Relaxed structures from a DFT study of the Σ13 (510)[001] symmetric tilt grain boundary in bcc Ta

They can include metastable forms and reference structures, such as a clean host or a free molecule. Learned potentials proposed many of the starting structures, and made any amorphous part.

One form of the boundary (Ta38), relaxed in r2SCAN:
{"group": "Cmc2_1", "cell": {"a": 3.305, "b": 16.851, "c": 24.99}, "sites": [["Ta", "4a", 0, 0.0069, 0.021], ["Ta", "4a", 0, 0.0329, 0.3927], ["Ta", "4a", 0, 0.0504, 0.1462], ["Ta", "4a", 0, 0.0706, 0.2722], ["Ta", "4a", 0, 0.1538, 0.682], ["Ta", "4a", 0, 0.1669, 0.8662], ["Ta", "4a", 0, 0.1857, 0.5484], ["Ta", "4a", 0, 0.1998, 0.9956], ["Ta", "4a", 0, 0.2238, 0.4181], ["Ta", "4a", 0, 0.2397, 0.1276], ["Ta", "4a", 0, 0.2682, 0.2732], ["Ta", "4a", 0, 0.3356, 0.7058], ["Ta", "4a", 0, 0.3438, 0.8388], ["Ta", "4a", 0, 0.3751, 0.5725], ["Ta", "4a", 0, 0.3911, 0.9697], ["Ta", "4a", 0, 0.4161, 0.4428], ["Ta", "4a", 0, 0.4281, 0.0995], ["Ta", "4a", 0, 0.4434, 0.3199], ["Ta", "4a", 0, 0.4666, 0.2154]]}

One form of the boundary (Ta40), relaxed in r2SCAN:
{"group": "P2_1/c", "cell": {"a": 3.305, "b": 26.386, "c": 8.586, "beta": 101.1}, "sites": [["Ta", "4e", 0.0221, 0.5637, 0.039], ["Ta", "4e", 0.0715, 0.692, 0.1121], ["Ta", "4e", 0.1162, 0.2052, 0.7855], ["Ta", "4e", 0.1688, 0.0834, 0.8403], ["Ta", "4e", 0.2058, 0.5368, 0.4204], ["Ta", "4e", 0.2185, 0.6529, 0.4981], ["Ta", "4e", 0.3833, 0.113, 0.2378], ["Ta", "4e", 0.4099, 0.5113, 0.8108], ["Ta", "4e", 0.4504, 0.2355, 0.1004], ["Ta", "4e", 0.4603, 0.6364, 0.8883]]}

One form of the boundary (Ta40), relaxed in r2SCAN:
{"group": "Cmc2_1", "cell": {"a": 3.305, "b": 16.851, "c": 26.28}, "sites": [["Ta", "4a", 0, 0.0247, 0.7752], ["Ta", "4a", 0, 0.0447, 0.8952], ["Ta", "4a", 0, 0.0641, 0.6611], ["Ta", "4a", 0, 0.0889, 0.0133], ["Ta", "4a", 0, 0.105, 0.5388], ["Ta", "4a", 0, 0.1274, 0.1362], ["Ta", "4a", 0, 0.1444, 0.4126], ["Ta", "4a", 0, 0.1728, 0.2743], ["Ta", "4a", 0, 0.2489, 0.8605], ["Ta", "4a", 0, 0.2634, 0.6858], ["Ta", "4a", 0, 0.2811, 0.9882], ["Ta", "4a", 0, 0.2956, 0.5621], ["Ta", "4a", 0, 0.3192, 0.113], ["Ta", "4a", 0, 0.3322, 0.4394], ["Ta", "4a", 0, 0.3466, 0.2302], ["Ta", "4a", 0, 0.3721, 0.3295], ["Ta", "4a", 0, 0.4307, 0.8383], ["Ta", "4a", 0, 0.4394, 0.7119], ["Ta", "4a", 0, 0.4699, 0.9651], ["Ta", "4a", 0, 0.4884, 0.5883]]}

One form of the boundary (Ta40), relaxed in r2SCAN:
{"group": "Cmc2_1", "cell": {"a": 3.305, "b": 16.851, "c": 26.28}, "sites": [["Ta", "4a", 0, 0.0116, 0.5923], ["Ta", "4a", 0, 0.0301, 0.2155], ["Ta", "4a", 0, 0.0606, 0.4687], ["Ta", "4a", 0, 0.0693, 0.3423], ["Ta", "4a", 0, 0.1279, 0.8511], ["Ta", "4a", 0, 0.1534, 0.9503], ["Ta", "4a", 0, 0.1678, 0.7412], ["Ta", "4a", 0, 0.1808, 0.0676], ["Ta", "4a", 0, 0.2044, 0.6185], ["Ta", "4a", 0, 0.2189, 0.1924], ["Ta", "4a", 0, 0.2366, 0.4947], ["Ta", "4a", 0, 0.2511, 0.3201], ["Ta", "4a", 0, 0.3272, 0.9063], ["Ta", "4a", 0, 0.3556, 0.768], ["Ta", "4a", 0, 0.3726, 0.0444], ["Ta", "4a", 0, 0.395, 0.6417], ["Ta", "4a", 0, 0.4111, 0.1673], ["Ta", "4a", 0, 0.4359, 0.5195], ["Ta", "4a", 0, 0.4553, 0.2854], ["Ta", "4a", 0, 0.4753, 0.4054]]}

The cleaved cell (Ta38), relaxed in r2SCAN:
38
Lattice="3.3048 0 0 1.6524 8.4257 0 0 0 37.9903" pbc="T T F"
Ta 4.129 5.472 7.143
Ta 2.477 0.215 7.761
Ta 2.477 3.496 8.173
Ta 2.477 6.681 8.889
Ta 0.825 1.534 9.463
Ta 4.129 4.747 10.135
Ta 4.129 8 10.773
Ta 2.477 2.79 11.426
Ta 2.477 6.035 12.146
Ta 0.825 0.826 12.755
Ta 0.825 4.076 13.38
Ta 4.129 7.311 14.075
Ta 2.477 2.077 14.666
Ta 2.477 5.408 15.35
Ta 0.825 0.144 16.056
Ta 0.825 3.33 16.512
Ta 4.129 6.781 17.427
Ta 2.477 1.42 18.004
Ta 2.477 4.735 18.222
Ta 0.825 3.01 19.669
Ta 2.477 8.103 19.687
Ta 2.477 5.178 20.825
Ta 2.477 1.569 21.324
Ta 4.129 7.02 22.01
Ta 0.825 3.669 22.66
Ta 0.825 0.444 23.309
Ta 2.477 5.634 23.92
Ta 2.477 2.393 24.598
Ta 4.129 7.58 25.232
Ta 4.129 4.355 25.844
Ta 0.825 1.109 26.566
Ta 2.477 6.316 27.216
Ta 2.477 3.062 27.855
Ta 4.129 8.274 28.527
Ta 4.129 4.991 29.099
Ta 0.825 1.807 29.817
Ta 2.477 6.953 30.228
Ta 2.477 3.784 30.847

The cleaved cell (Ta38), relaxed in r2SCAN:
38
Lattice="3.3048 0 0 1.6524 8.4257 0 0 0 37.9903" pbc="T T F"
Ta 2.477 0.434 6.847
Ta 2.477 3.616 7.467
Ta 2.477 6.881 7.87
Ta 0.825 1.644 8.593
Ta 4.129 4.921 9.179
Ta 4.129 8.13 9.835
Ta 2.477 2.963 10.486
Ta 2.477 6.182 11.146
Ta 0.825 0.99 11.833
Ta 4.129 4.243 12.482
Ta 4.129 7.457 13.096
Ta 2.477 2.255 13.755
Ta 2.477 5.528 14.426
Ta 0.825 0.313 15.071
Ta 0.825 3.514 15.648
Ta 4.129 6.931 16.382
Ta 2.477 1.509 17.058
Ta 2.477 5.011 17.421
Ta 0.825 3.027 18.708
Ta 2.477 8.124 18.708
Ta 2.477 4.948 20.042
Ta 2.477 1.5 20.375
Ta 4.129 6.898 21.031
Ta 0.825 3.48 21.795
Ta 0.825 0.28 22.344
Ta 2.477 5.503 22.996
Ta 2.477 2.205 23.675
Ta 4.129 7.427 24.298
Ta 0.825 4.205 24.943
Ta 0.825 0.953 25.652
Ta 2.477 6.145 26.247
Ta 2.477 2.883 26.894
Ta 4.129 8.106 27.592
Ta 4.129 4.833 28.142
Ta 0.825 1.573 28.811
Ta 2.477 6.749 29.484
Ta 2.477 3.598 30.054
Ta 4.129 5.376 31.144
